Relaxed structures from a DFT study of these cases, among others:
- the (100) surface of Rh2Si (Pnma)
- the (111) surface of Rh2Si (Pnma)
- the (102) surface of Rh2Si (Pnma)
- the (101) surface of Rh2Si (Pnma)
- the (011) surface of Rh2Si (Pnma)
- the (110) surface of Rh2Si (Pnma)
- the (010) surface of Rh2Si (Pnma)
- the (012) surface of Rh2Si (Pnma)

They can include metastable forms and reference structures, such as a clean host or a free molecule. Learned potentials proposed many of the starting structures, and made any amorphous part.

A slab (24 Rh and 12 Si atoms), relaxed in rev-vdW-DF2 with the first 8 atoms held:
36
Lattice="3.9471 0 0 0 9.1981 0 0 0 26" pbc="T T F"
Rh 2.96 1.66 11.009
Rh 0.987 3.643 11.215
Rh 2.96 8.076 11.442
Si 0.987 6.08 11.688
Si 2.96 3.397 12.703
Rh 0.987 1.401 12.949
Rh 2.96 5.834 13.176
Rh 0.987 7.817 13.382
Rh 2.961 8.434 6.245
Si 0.987 3.402 6.541
Rh 2.96 4.792 6.721
Rh 0.987 6.73 6.903
Rh 2.96 2.018 6.988
Si 0.987 0.144 7.201
Si 2.96 6.674 8.268
Rh 0.987 4.605 8.636
Rh 2.96 9.08 8.835
Rh 0.987 1.822 8.962
Si 2.96 3.259 9.19
Rh 0.987 7.285 9.614
Rh 2.96 5.427 10.374
Si 0.987 0.222 10.765
Si 2.96 0.057 13.625
Rh 0.987 4.05 14.017
Rh 2.96 2.192 14.778
Si 0.986 6.219 15.202
Rh 2.96 7.656 15.429
Rh 0.986 0.397 15.555
Rh 2.96 4.873 15.755
Si 0.987 2.803 16.124
Si 2.96 0.137 17.19
Rh 0.986 7.462 17.403
Rh 2.96 2.752 17.488
Rh 0.986 4.689 17.669
Si 2.96 6.078 17.849
Rh 0.986 1.048 18.143

A slab (32 Rh and 16 Si atoms), relaxed in rev-vdW-DF2 with the first 12 atoms held:
48
Lattice="5.4506 0 0 0 7.4091 0 0 0 27" pbc="T T F"
Rh 4.582 0.522 11.921
Si 1.522 0.78 11.921
Si 4.247 2.925 11.921
Rh 1.857 3.183 11.921
Rh 5.31 5.168 11.921
Rh 2.585 5.946 11.921
Rh 2.866 1.463 13.894
Rh 0.141 2.241 13.894
Rh 3.594 4.226 13.894
Si 1.204 4.484 13.894
Si 3.929 6.63 13.894
Rh 0.869 6.887 13.894
Rh 3.555 4.337 5.971
Si 1.163 4.382 6.026
Si 3.888 6.732 6.026
Rh 0.83 6.777 5.971
Rh 2.835 1.442 6.08
Rh 0.109 2.262 6.08
Si 1.501 0.753 7.918
Si 4.227 2.952 7.918
Rh 4.585 0.518 8.006
Rh 1.86 3.187 8.006
Rh 5.315 5.172 7.985
Rh 2.59 5.942 7.985
Rh 2.855 1.451 9.942
Rh 0.13 2.253 9.942
Rh 3.596 4.219 9.944
Rh 0.87 6.895 9.944
Si 1.199 4.488 9.956
Si 3.925 6.626 9.956
Rh 4.58 0.514 15.87
Si 1.526 0.783 15.859
Si 4.251 2.921 15.859
Rh 1.855 3.19 15.87
Rh 5.321 5.155 15.873
Rh 2.595 5.958 15.873
Rh 2.86 1.466 17.83
Rh 0.135 2.237 17.83
Rh 3.591 4.221 17.808
Rh 0.865 6.891 17.809
Si 1.224 4.456 17.897
Si 3.949 6.656 17.897
Rh 5.341 5.146 19.734
Rh 2.616 5.966 19.735
Rh 4.621 0.631 19.844
Si 1.562 0.676 19.789
Si 4.287 3.026 19.788
Rh 1.895 3.072 19.844

A slab (32 Rh and 12 Si atoms), relaxed in rev-vdW-DF2 with the first 8 atoms held:
44
Lattice="5.4506 0 0 0 8.3949 0 0 0 26" pbc="T T F"
Rh 0.869 2.7 11.716
Rh 1.857 6.897 11.716
Si 3.929 2.472 11.837
Si 4.247 6.67 11.837
Si 1.204 0.579 12.846
Si 1.522 4.776 12.846
Rh 3.594 0.351 12.967
Rh 4.582 4.549 12.967
Rh 4.504 0.871 6.229
Rh 3.673 5.068 6.229
Rh 0.128 3.225 7.098
Rh 2.597 7.423 7.098
Rh 2.847 2.731 7.385
Rh 5.327 6.929 7.385
Rh 0.939 0.87 8.105
Rh 1.785 5.067 8.103
Si 3.871 0.629 8.383
Si 4.303 4.826 8.383
Si 1.502 2.924 9.367
Si 1.223 7.121 9.367
Rh 4.566 2.669 9.516
Rh 3.61 6.867 9.516
Rh 2.576 0.944 10.408
Rh 0.149 5.141 10.408
Rh 5.337 0.252 10.756
Rh 2.839 4.449 10.756
Rh 2.612 2.799 13.927
Rh 0.114 6.997 13.927
Rh 5.302 2.107 14.275
Rh 2.874 6.304 14.275
Rh 1.84 0.381 15.168
Rh 0.885 4.579 15.168
Si 4.228 0.128 15.316
Si 3.948 4.325 15.316
Si 1.146 2.422 16.3
Si 1.58 6.619 16.3
Rh 3.665 2.181 16.579
Rh 4.511 6.379 16.578
Rh 0.123 0.319 17.298
Rh 2.604 4.517 17.299
Rh 5.323 4.023 17.586
Rh 2.854 8.22 17.586
Rh 1.779 2.18 18.454
Rh 0.946 6.378 18.454

A slab (36 Rh and 16 Si atoms), relaxed in rev-vdW-DF2 with the first 12 atoms held:
52
Lattice="5.4506 0 0 0 8.3949 0 0 0 28" pbc="T T F"
Si 1.522 2.92 11.913
Si 1.204 7.118 11.913
Rh 4.582 2.693 12.034
Rh 3.594 6.89 12.034
Rh 2.585 0.941 12.967
Rh 0.141 5.138 12.967
Rh 5.31 0.254 13.333
Rh 2.866 4.451 13.333
Rh 0.869 2.7 14.266
Rh 1.857 6.897 14.266
Si 3.929 2.472 14.388
Si 4.247 6.67 14.388
Rh 0.191 1.491 6.288
Rh 2.534 5.688 6.288
Rh 2.89 0.769 6.535
Rh 5.286 4.966 6.535
Rh 1.872 3.24 7.219
Rh 0.853 7.437 7.219
Si 4.197 2.969 7.332
Si 3.979 7.167 7.332
Si 1.517 1.081 8.44
Si 1.209 5.279 8.441
Rh 4.576 0.818 8.606
Rh 3.6 5.015 8.606
Rh 0.125 3.288 9.464
Rh 2.601 7.485 9.464
Rh 2.843 2.6 9.835
Rh 5.333 6.798 9.835
Rh 0.872 0.842 10.785
Rh 1.853 5.039 10.785
Si 3.918 0.622 10.92
Si 4.258 4.819 10.92
Si 1.193 0.573 15.381
Si 1.532 4.771 15.381
Rh 3.598 0.354 15.515
Rh 4.578 4.551 15.515
Rh 2.607 2.793 16.465
Rh 0.118 6.99 16.465
Rh 5.326 2.105 16.837
Rh 2.85 6.302 16.837
Rh 1.85 0.378 17.694
Rh 0.875 4.575 17.694
Si 4.242 0.115 17.86
Si 3.934 4.312 17.86
Si 1.253 2.424 18.969
Si 1.472 6.621 18.969
Rh 3.578 2.154 19.081
Rh 4.597 6.351 19.081
Rh 0.165 0.427 19.766
Rh 2.56 4.625 19.766
Rh 5.26 3.903 20.012
Rh 2.916 8.1 20.012

A slab (32 Rh and 16 Si atoms), relaxed in rev-vdW-DF2 with the first 12 atoms held:
48
Lattice="5.4506 0 0 0 8.3949 0 0 0 27" pbc="T T F"
Si 1.522 2.92 11.547
Si 1.204 7.118 11.547
Rh 4.582 2.693 11.668
Rh 3.594 6.89 11.668
Rh 2.585 0.941 12.601
Rh 0.141 5.138 12.601
Rh 5.31 0.254 12.967
Rh 2.866 4.451 12.967
Rh 0.869 2.7 13.9
Rh 1.857 6.897 13.9
Si 3.929 2.472 14.021
Si 4.247 6.67 14.021
Rh 2.918 0.612 6.253
Rh 5.258 4.81 6.253
Rh 1.796 3.097 6.921
Rh 0.93 7.294 6.921
Si 4.144 2.881 7.036
Si 4.032 7.079 7.036
Si 1.571 1.034 8.089
Si 1.155 5.232 8.089
Rh 4.693 0.859 8.185
Rh 3.483 5.057 8.185
Rh 0.11 3.295 9.128
Rh 2.616 7.492 9.128
Rh 2.874 2.587 9.465
Rh 5.302 6.784 9.465
Rh 0.871 0.84 10.425
Rh 1.855 5.038 10.425
Si 3.939 0.62 10.523
Si 4.237 4.817 10.523
Si 1.213 0.575 15.045
Si 1.512 4.773 15.045
Rh 3.596 0.355 15.143
Rh 4.58 4.552 15.143
Rh 2.577 2.806 16.103
Rh 0.149 7.003 16.103
Rh 5.341 2.098 16.441
Rh 2.835 6.296 16.441
Rh 1.968 0.336 17.384
Rh 0.757 4.533 17.383
Si 4.296 0.161 17.479
Si 3.88 4.359 17.48
Si 1.307 2.512 18.533
Si 1.419 6.709 18.532
Rh 3.656 2.296 18.647
Rh 4.521 6.493 18.647
Rh 0.193 0.583 19.315
Rh 2.531 4.78 19.315

A slab (36 Rh and 20 Si atoms), relaxed in rev-vdW-DF2 with the first 8 atoms held:
56
Lattice="5.4506 0 0 0 8.3949 0 0 0 29" pbc="T T F"
Rh 0.869 0.844 12.967
Rh 1.857 5.041 12.967
Si 3.929 0.616 13.088
Si 4.247 4.814 13.088
Si 1.522 2.92 14.097
Si 1.204 7.118 14.097
Rh 4.582 2.693 14.218
Rh 3.594 6.89 14.218
Rh 1.689 1.141 6.024
Rh 1.038 5.34 6.024
Si 4.018 1.052 6.272
Si 4.16 5.25 6.272
Rh 3.512 3.19 7.092
Rh 4.664 7.388 7.092
Si 1.159 3.273 7.164
Si 1.567 7.471 7.164
Rh 0.066 1.451 8.218
Rh 2.661 5.648 8.218
Rh 2.849 0.697 8.515
Rh 5.328 4.894 8.515
Rh 1.876 3.174 9.492
Rh 0.85 7.371 9.492
Si 4.225 2.975 9.568
Si 3.952 7.173 9.568
Si 1.494 1.059 10.619
Si 1.232 5.256 10.619
Rh 4.549 0.844 10.736
Rh 3.628 5.041 10.736
Rh 0.136 3.28 11.659
Rh 2.59 7.477 11.659
Rh 2.861 2.599 12.042
Rh 5.315 6.796 12.042
Rh 2.589 0.938 15.143
Rh 0.136 5.135 15.143
Rh 5.315 0.257 15.526
Rh 2.861 4.454 15.526
Rh 0.902 2.693 16.449
Rh 1.824 6.89 16.449
Si 3.957 2.478 16.566
Si 4.219 6.675 16.566
Si 1.227 0.561 17.617
Si 1.499 4.758 17.617
Rh 3.576 0.362 17.694
Rh 4.601 4.56 17.694
Rh 2.602 2.84 18.67
Rh 0.124 7.037 18.67
Rh 5.386 2.086 18.968
Rh 2.791 6.283 18.967
Si 4.292 0.263 20.021
Si 3.885 4.46 20.021
Rh 1.939 0.346 20.093
Rh 0.787 4.543 20.094
Si 1.434 2.484 20.914
Si 1.293 6.681 20.914
Rh 3.763 2.394 21.161
Rh 4.414 6.592 21.161

A slab (32 Rh and 20 Si atoms), relaxed in rev-vdW-DF2 with the first 8 atoms held:
52
Lattice="5.4506 0 0 0 8.3949 0 0 0 28" pbc="T T F"
Rh 0.869 0.844 12.846
Rh 1.857 5.041 12.846
Si 3.929 0.616 12.967
Si 4.247 4.814 12.967
Si 1.522 2.92 13.976
Si 1.204 7.118 13.976
Rh 4.582 2.693 14.097
Rh 3.594 6.89 14.097
Si 4.024 1.071 6.197
Si 4.152 5.269 6.197
Rh 3.546 3.183 7.004
Rh 4.63 7.381 7.004
Si 1.253 3.293 7.145
Si 1.472 7.491 7.145
Rh 0.117 1.441 8.025
Rh 2.608 5.639 8.025
Rh 2.791 0.697 8.289
Rh 5.385 4.894 8.289
Si 4.284 2.997 9.429
Rh 1.913 3.17 9.415
Si 3.893 7.195 9.429
Rh 0.813 7.367 9.415
Si 1.487 1.06 10.507
Si 1.238 5.257 10.507
Rh 4.532 0.865 10.596
Rh 3.644 5.063 10.596
Rh 0.14 3.282 11.531
Rh 2.585 7.48 11.531
Rh 2.867 2.604 11.944
Rh 5.309 6.801 11.944
Rh 2.584 0.933 14.999
Rh 0.142 5.13 14.999
Rh 5.311 0.254 15.412
Rh 2.865 4.452 15.412
Rh 0.919 2.671 16.347
Rh 1.807 6.869 16.347
Si 3.963 2.476 16.436
Si 4.213 6.674 16.436
Rh 3.538 0.367 17.528
Si 1.168 0.539 17.514
Rh 4.638 4.564 17.528
Si 1.558 4.736 17.514
Rh 2.66 2.84 18.655
Rh 0.066 7.037 18.654
Rh 5.334 2.095 18.918
Rh 2.842 6.293 18.917
Si 4.198 0.243 19.798
Si 3.979 4.441 19.798
Rh 1.905 0.353 19.939
Rh 0.821 4.551 19.939
Si 1.427 2.465 20.746
Si 1.299 6.663 20.746

A slab (32 Rh and 16 Si atoms), relaxed in rev-vdW-DF2 with the first 8 atoms held:
48
Lattice="5.4506 0 0 0 8.3949 0 0 0 26" pbc="T T F"
Rh 0.869 0.844 11.837
Rh 1.857 5.041 11.837
Si 3.929 0.616 11.958
Si 4.247 4.814 11.958
Si 1.522 2.92 12.967
Si 1.204 7.118 12.967
Rh 4.582 2.693 13.088
Rh 3.594 6.89 13.088
Rh 3.572 3.193 6.22
Si 1.185 3.328 6.169
Rh 4.604 7.391 6.22
Si 1.541 7.525 6.169
Rh 0.115 1.407 7.031
Rh 2.61 5.605 7.031
Rh 2.795 0.775 7.338
Rh 5.381 4.973 7.338
Si 4.301 2.994 8.442
Rh 1.895 3.188 8.418
Si 3.875 7.191 8.441
Rh 0.831 7.385 8.418
Si 1.519 1.061 9.48
Si 1.207 5.258 9.48
Rh 4.552 0.86 9.59
Rh 3.624 5.057 9.59
Rh 0.137 3.28 10.527
Rh 2.589 7.478 10.527
Rh 2.865 2.596 10.935
Rh 5.311 6.793 10.935
Rh 2.586 0.941 13.991
Rh 0.139 5.138 13.991
Rh 5.314 0.256 14.398
Rh 2.862 4.454 14.398
Rh 0.899 2.677 15.335
Rh 1.826 6.874 15.335
Si 3.932 2.476 15.446
Si 4.244 6.673 15.446
Rh 3.556 0.349 16.508
Si 1.15 0.543 16.484
Rh 4.62 4.546 16.508
Si 1.576 4.74 16.484
Rh 2.655 2.761 17.587
Rh 0.07 6.959 17.587
Rh 5.335 2.129 17.895
Rh 2.84 6.327 17.895
Rh 1.878 0.343 18.705
Rh 0.846 4.541 18.705
Si 4.265 0.209 18.757
Si 3.91 4.406 18.756

A slab (32 Rh and 14 Si atoms), relaxed in rev-vdW-DF2 with the first 10 atoms held:
46
Lattice="6.7297 0 0 0 7.4091 0 0 0 26" pbc="T T F"
Rh 0.064 3.183 10.795
Rh 0.653 5.946 11.222
Rh 4.246 2.241 11.387
Rh 4.836 6.887 11.814
Si 5.107 4.484 12.011
Si 2 2.925 12.197
Rh 2.271 0.522 12.394
Rh 2.861 5.168 12.821
Rh 6.453 1.463 12.986
Rh 0.313 4.226 13.413
Rh 0.089 0.451 6.142
Rh 0.594 5.21 6.634
Rh 4.291 1.365 6.818
Rh 4.908 4.114 7.097
Si 2.053 0.813 7.347
Si 5.253 6.523 7.262
Rh 2.388 3.221 7.477
Rh 3.01 5.996 7.939
Rh 6.561 2.191 8.215
Rh 0.496 6.89 8.687
Si 0.675 4.384 8.787
Si 4.273 2.881 8.982
Rh 4.615 0.486 9.281
Rh 5.191 5.159 9.629
Rh 2.074 1.507 9.761
Rh 2.629 4.248 10.196
Si 2.866 6.647 10.375
Si 6.561 0.792 10.62
Si 0.546 6.618 13.588
Si 4.241 0.763 13.833
Rh 4.478 3.161 14.012
Rh 5.033 5.902 14.447
Rh 1.916 2.25 14.578
Rh 2.492 6.923 14.927
Si 2.834 4.528 15.226
Si 6.432 3.025 15.421
Rh 6.611 0.519 15.522
Rh 0.546 5.218 15.993
Rh 4.097 1.413 16.268
Rh 4.719 4.187 16.732
Si 1.854 0.885 16.946
Si 5.054 6.596 16.861
Rh 2.199 3.296 17.11
Rh 2.816 6.044 17.39
Rh 6.513 2.198 17.574
Rh 0.288 6.958 18.066

A slab (34 Rh and 16 Si atoms), relaxed in rev-vdW-DF2 with the first 10 atoms held:
50
Lattice="6.7297 0 0 0 7.4091 0 0 0 26" pbc="T T F"
Rh 2.628 4.226 11.387
Si 2.9 6.63 11.584
Si 6.522 0.78 11.77
Rh 0.064 3.183 11.967
Rh 0.653 5.946 12.394
Rh 4.246 2.241 12.559
Rh 4.836 6.887 12.986
Si 5.107 4.484 13.182
Si 2 2.925 13.369
Rh 2.271 0.522 13.565
Rh 5.018 5.897 6.224
Rh 2.046 2.437 6.374
Rh 2.662 7.039 6.681
Si 3.074 4.559 6.8
Si 6.585 2.875 7.035
Rh 0.16 0.491 7.083
Rh 0.802 5.126 7.516
Rh 4.34 1.526 7.762
Rh 5.013 4.189 8.225
Si 5.176 6.729 8.347
Si 2.049 0.841 8.555
Rh 2.408 3.218 8.848
Rh 2.983 5.955 9.198
Rh 6.583 2.201 9.376
Rh 0.409 6.851 9.759
Si 0.673 4.475 9.957
Si 4.337 2.916 10.197
Rh 4.595 0.521 10.374
Rh 5.177 5.164 10.818
Rh 2.034 1.434 10.951
Rh 2.865 5.139 14.002
Rh 6.452 1.459 14.135
Rh 0.304 4.226 14.579
Si 0.563 6.62 14.756
Si 4.227 0.77 14.996
Rh 4.49 3.146 15.194
Rh 5.046 5.906 15.576
Rh 1.916 2.251 15.755
Rh 2.492 6.922 16.105
Si 2.85 4.545 16.398
Si 6.452 3.025 16.606
Rh 6.616 0.484 16.728
Rh 0.56 5.231 17.19
Rh 4.097 1.422 17.436
Rh 4.739 4.195 17.869
Si 5.043 6.58 17.917
Si 1.825 0.854 18.153
Rh 2.238 3.335 18.272
Rh 2.853 6.141 18.579
Rh 6.611 2.192 18.729

A slab (32 Rh and 16 Si atoms), relaxed in rev-vdW-DF2 with the first 10 atoms held:
48
Lattice="6.7297 0 0 0 7.4091 0 0 0 26" pbc="T T F"
Rh 2.628 4.226 11.222
Si 2.9 6.63 11.419
Si 6.522 0.78 11.605
Rh 0.064 3.183 11.802
Rh 0.653 5.946 12.229
Rh 4.246 2.241 12.394
Rh 4.836 6.887 12.821
Si 5.107 4.484 13.017
Si 2 2.925 13.204
Rh 2.271 0.522 13.4
Rh 2.033 2.349 6.221
Rh 2.93 6.914 6.61
Si 2.923 4.48 6.678
Si 6.549 2.853 6.872
Rh 0.242 0.43 6.998
Rh 0.771 5.103 7.448
Rh 4.426 1.609 7.545
Rh 4.905 4.339 7.922
Si 5.148 6.74 8.072
Si 2.111 0.788 8.398
Rh 2.438 3.161 8.699
Rh 2.934 5.925 9.1
Rh 6.575 2.264 9.202
Rh 0.382 6.888 9.614
Si 0.697 4.511 9.829
Si 4.385 2.959 9.994
Rh 4.588 0.534 10.162
Rh 5.174 5.173 10.628
Rh 2.03 1.431 10.795
Rh 2.869 5.136 13.828
Rh 6.455 1.468 13.995
Rh 0.311 4.239 14.461
Si 0.515 6.663 14.629
Si 4.202 0.807 14.794
Rh 4.518 3.184 15.009
Rh 5.054 5.969 15.421
Rh 1.965 2.221 15.522
Rh 2.462 6.866 15.923
Si 2.788 4.493 16.224
Si 6.481 3.037 16.551
Rh 6.723 0.635 16.7
Rh 0.473 5.315 17.077
Rh 4.128 1.4 17.175
Rh 4.657 4.136 17.625
Si 5.08 6.559 17.751
Si 1.976 0.776 17.944
Rh 1.97 3.21 18.013
Rh 2.866 6.055 18.401

A slab (34 Rh and 18 Si atoms), relaxed in rev-vdW-DF2 with the first 10 atoms held:
52
Lattice="6.7297 0 0 0 7.4091 0 0 0 27" pbc="T T F"
Rh 4.586 0.522 11.375
Rh 5.176 5.168 11.802
Rh 2.039 1.463 11.967
Rh 2.628 4.226 12.394
Si 2.9 6.63 12.59
Si 6.522 0.78 12.777
Rh 0.064 3.183 12.973
Rh 0.653 5.946 13.4
Rh 4.246 2.241 13.565
Rh 4.836 6.887 13.992
Rh 1.088 4.329 6.277
Si 0.646 6.576 6.309
Si 4.409 0.653 6.594
Rh 5.008 2.915 6.649
Rh 5.236 5.87 7.011
Rh 2.279 2.04 7.175
Si 3.198 4.292 7.48
Rh 2.639 6.717 7.479
Rh 0.08 0.609 8.063
Si 0.134 3.042 8.054
Rh 0.66 5.282 8.727
Rh 4.302 1.407 8.869
Rh 4.902 4.172 9.203
Si 5.239 6.57 9.4
Si 2.051 0.758 9.489
Rh 2.336 3.223 9.674
Rh 2.966 5.957 10.184
Rh 6.547 2.253 10.361
Rh 0.44 6.926 10.818
Si 0.697 4.489 11.03
Si 4.27 2.916 11.164
Si 5.152 4.493 14.203
Si 1.995 2.921 14.337
Rh 2.252 0.483 14.549
Rh 2.875 5.156 15.006
Rh 6.455 1.452 15.184
Rh 0.356 4.186 15.693
Si 0.641 6.651 15.878
Si 4.183 0.839 15.967
Rh 4.52 3.237 16.164
Rh 5.12 6.002 16.498
Rh 2.032 2.127 16.64
Si 2.558 4.366 17.313
Rh 2.612 6.8 17.304
Rh 0.054 0.692 17.888
Si 6.224 3.116 17.887
Rh 0.413 5.369 18.192
Rh 4.186 1.539 18.356
Rh 4.414 4.494 18.718
Si 5.012 6.757 18.773
Si 2.046 0.833 19.059
Rh 1.604 3.08 19.09

A slab (32 Rh and 18 Si atoms), relaxed in rev-vdW-DF2 with the first 10 atoms held:
50
Lattice="6.7297 0 0 0 7.4091 0 0 0 26" pbc="T T F"
Rh 4.586 0.522 11.178
Rh 5.176 5.168 11.605
Rh 2.039 1.463 11.77
Rh 2.628 4.226 12.197
Si 2.9 6.63 12.394
Si 6.522 0.78 12.58
Rh 0.064 3.183 12.777
Rh 0.653 5.946 13.204
Rh 4.246 2.241 13.369
Rh 4.836 6.887 13.796
Si 0.661 6.471 6.187
Si 4.459 0.705 6.384
Rh 4.808 3.022 6.485
Rh 5.21 5.889 6.83
Rh 2.129 2.317 7.106
Rh 2.632 6.916 7.282
Si 3.125 4.496 7.52
Si 6.7 2.984 7.812
Rh 0.035 0.583 7.874
Rh 0.784 5.139 8.257
Rh 4.287 1.472 8.656
Rh 4.97 4.226 9.04
Si 5.203 6.63 9.187
Si 2.017 0.821 9.295
Rh 2.381 3.237 9.623
Rh 2.964 5.98 9.956
Rh 6.565 2.245 10.167
Rh 0.421 6.874 10.557
Si 0.687 4.497 10.812
Si 4.316 2.923 11.003
Si 5.106 4.486 13.971
Si 2.005 2.912 14.162
Rh 2.272 0.535 14.417
Rh 2.857 5.164 14.807
Rh 6.457 1.429 15.017
Rh 0.312 4.172 15.351
Si 0.675 6.588 15.679
Si 4.219 0.779 15.787
Rh 4.451 3.184 15.934
Rh 5.135 5.937 16.317
Rh 1.907 2.27 16.717
Rh 2.658 6.826 17.101
Si 2.721 4.425 17.162
Si 6.297 2.913 17.454
Rh 0.059 0.493 17.692
Rh 0.563 5.092 17.867
Rh 4.211 1.521 18.144
Rh 4.614 4.388 18.489
Si 4.961 6.705 18.589
Si 2.031 0.938 18.787

A slab (32 Rh and 16 Si atoms), relaxed in rev-vdW-DF2 with the first 10 atoms held:
48
Lattice="6.7297 0 0 0 7.4091 0 0 0 26" pbc="T T F"
Rh 4.586 0.522 10.992
Rh 5.176 5.168 11.419
Rh 2.039 1.463 11.584
Rh 2.628 4.226 12.011
Si 2.9 6.63 12.207
Si 6.522 0.78 12.394
Rh 0.064 3.183 12.59
Rh 0.653 5.946 13.017
Rh 4.246 2.241 13.182
Rh 4.836 6.887 13.609
Si 4.525 0.656 6.272
Rh 4.718 3.026 6.319
Rh 5.159 5.854 6.746
Rh 2.086 2.344 6.973
Rh 2.589 7.021 7.191
Si 3.098 4.6 7.368
Rh 0.059 0.557 7.607
Si 6.654 3.008 7.586
Rh 0.795 5.159 8.135
Rh 4.288 1.474 8.498
Rh 4.978 4.194 8.888
Si 5.231 6.638 8.989
Si 2.014 0.827 9.151
Rh 2.385 3.242 9.447
Rh 2.988 5.976 9.785
Rh 6.585 2.199 9.948
Rh 0.425 6.872 10.382
Si 0.665 4.473 10.586
Si 4.326 2.916 10.834
Si 5.095 4.493 13.767
Si 2.027 2.936 14.016
Rh 2.267 0.538 14.219
Rh 2.835 5.21 14.653
Rh 6.432 1.434 14.816
Rh 0.306 4.168 15.155
Si 0.675 6.582 15.449
Si 4.189 0.771 15.613
Rh 4.441 3.215 15.713
Rh 5.131 5.934 16.103
Rh 1.894 2.25 16.466
Si 2.764 4.401 17.015
Rh 2.629 6.853 16.994
Si 6.32 2.81 17.234
Rh 0.098 0.388 17.406
Rh 0.602 5.066 17.629
Rh 4.259 1.556 17.855
Rh 4.7 4.383 18.283
Si 4.893 6.753 18.329

A slab (40 Rh and 18 Si atoms), relaxed in rev-vdW-DF2 with the first 10 atoms held:
58
Lattice="3.9471 0 0 0 13.1808 0 0 0 28" pbc="T T F"
Si 0.987 10.111 12.128
Rh 2.96 8.615 12.318
Rh 2.96 11.383 12.837
Rh 2.96 5.923 13.206
Rh 0.987 3.975 13.392
Rh 2.96 1.952 13.506
Rh 0.987 0.003 13.692
Rh 0.987 7.725 14.061
Rh 0.987 10.493 14.58
Si 2.96 8.996 14.771
Rh 2.96 4.32 6.249
Si 0.987 5.707 6.25
Rh 2.96 7.095 6.787
Rh 2.96 1.78 7.249
Rh 0.987 13.007 7.32
Rh 2.96 10.914 7.491
Rh 0.987 8.947 7.603
Rh 0.987 3.608 7.964
Si 2.96 4.842 8.621
Rh 0.986 6.33 8.554
Si 2.96 8.342 8.845
Si 0.987 11.143 8.775
Si 0.987 1.448 8.974
Rh 2.96 13.068 9.236
Rh 2.96 2.693 9.773
Rh 2.96 10.411 10.167
Rh 0.987 8.482 10.348
Rh 2.96 6.478 10.442
Rh 0.987 4.496 10.646
Rh 0.987 12.213 10.97
Rh 0.987 1.79 11.493
Si 2.96 0.32 11.695
Si 0.987 6.643 11.89
Si 2.96 3.779 11.952
Si 0.987 2.148 14.947
Si 2.96 12.465 15.008
Si 0.987 5.607 15.203
Rh 2.96 4.137 15.405
Rh 2.961 6.895 15.928
Rh 2.961 1.431 16.252
Rh 2.961 10.626 16.55
Rh 0.987 12.629 16.457
Rh 0.987 8.696 16.732
Rh 0.987 3.234 17.125
Rh 0.987 6.039 17.662
Si 2.961 4.478 17.924
Si 2.961 7.964 18.124
Si 0.987 10.765 18.054
Si 0.987 1.085 18.277
Rh 2.961 12.777 18.345
Rh 2.961 2.318 18.934
Rh 2.961 10.16 19.295
Rh 0.987 8.193 19.408
Rh 0.988 4.146 19.649
Rh 2.961 6.1 19.579
Rh 0.987 12.013 20.111
Si 2.961 0.22 20.648
Rh 0.987 1.607 20.65

A slab (40 Rh and 16 Si atoms), relaxed in rev-vdW-DF2 with the first 10 atoms held:
56
Lattice="3.9471 0 0 0 13.1808 0 0 0 28" pbc="T T F"
Si 0.987 10.111 11.937
Rh 2.96 8.615 12.128
Rh 2.96 11.383 12.647
Rh 2.96 5.923 13.016
Rh 0.987 3.975 13.202
Rh 2.96 1.952 13.315
Rh 0.987 0.003 13.502
Rh 0.987 7.725 13.871
Rh 0.987 10.493 14.39
Si 2.96 8.996 14.58
Rh 2.96 4.508 6.325
Rh 2.96 7.117 6.673
Rh 2.96 1.763 7.05
Rh 0.987 12.979 7.134
Rh 2.96 10.849 7.312
Rh 0.987 8.9 7.385
Rh 0.987 3.559 7.675
Rh 0.987 6.309 8.294
Si 2.96 4.873 8.559
Si 0.987 11.131 8.592
Si 2.96 8.342 8.673
Si 0.987 1.448 8.771
Rh 2.96 13.072 9.038
Rh 2.96 2.697 9.582
Rh 2.96 10.417 9.987
Rh 0.987 8.465 10.15
Rh 2.96 6.496 10.277
Rh 0.987 4.5 10.427
Rh 0.987 12.218 10.783
Rh 0.987 1.79 11.294
Si 2.96 0.321 11.503
Si 0.987 6.628 11.705
Si 2.96 3.773 11.762
Si 0.987 2.154 14.756
Si 2.96 12.48 14.813
Si 0.987 5.606 15.014
Rh 2.96 4.137 15.223
Rh 2.96 6.89 15.734
Rh 2.96 1.427 16.09
Rh 0.987 12.612 16.241
Rh 2.96 10.643 16.368
Rh 0.987 8.691 16.53
Rh 0.987 3.231 16.936
Rh 0.987 6.036 17.48
Si 2.96 4.479 17.746
Si 0.987 10.767 17.844
Si 2.96 7.976 17.926
Si 0.987 1.055 17.957
Rh 2.96 12.798 18.225
Rh 2.96 2.369 18.843
Rh 2.96 10.207 19.132
Rh 0.987 8.258 19.205
Rh 2.96 6.129 19.384
Rh 0.987 4.164 19.468
Rh 0.987 11.989 19.846
Rh 0.987 1.417 20.191

A slab (38 Rh and 16 Si atoms), relaxed in rev-vdW-DF2 with the first 10 atoms held:
54
Lattice="3.9471 0 0 0 13.1808 0 0 0 27" pbc="T T F"
Si 0.987 10.111 11.418
Rh 2.96 8.615 11.609
Rh 2.96 11.383 12.128
Rh 2.96 5.923 12.497
Rh 0.987 3.975 12.683
Rh 2.96 1.952 12.796
Rh 0.987 0.003 12.983
Rh 0.987 7.725 13.352
Rh 0.987 10.493 13.871
Si 2.96 8.996 14.061
Rh 2.96 7.077 6.244
Rh 2.96 1.683 6.585
Rh 0.987 12.944 6.667
Rh 2.96 10.851 6.821
Rh 0.987 8.905 6.9
Rh 0.987 3.631 7.221
Si 2.96 4.944 7.615
Rh 0.987 6.328 7.839
Si 0.987 11.11 8.111
Si 2.96 8.344 8.187
Si 0.987 1.486 8.25
Rh 2.96 13.109 8.552
Rh 2.96 2.78 9.013
Rh 2.96 10.418 9.487
Rh 2.96 6.43 9.743
Rh 0.987 8.447 9.652
Rh 0.987 4.484 9.921
Rh 0.987 12.22 10.28
Rh 0.987 1.801 10.745
Si 2.961 0.329 11
Si 2.96 3.79 11.226
Si 0.987 6.608 11.184
Si 0.987 2.137 14.253
Si 2.96 12.5 14.296
Si 0.987 5.597 14.48
Rh 2.961 4.126 14.734
Rh 2.961 6.887 15.2
Rh 2.961 1.442 15.559
Rh 0.987 12.677 15.737
Rh 2.961 10.661 15.827
Rh 0.987 8.69 15.992
Rh 0.987 3.146 16.467
Rh 0.987 5.999 16.928
Si 2.961 4.441 17.229
Si 0.987 10.764 17.293
Si 2.961 7.997 17.369
Rh 2.961 12.779 17.64
Si 0.987 0.983 17.864
Rh 2.961 2.296 18.258
Rh 2.961 10.202 18.58
Rh 0.988 8.257 18.659
Rh 2.961 6.164 18.812
Rh 0.987 4.243 18.895
Rh 0.987 12.03 19.235
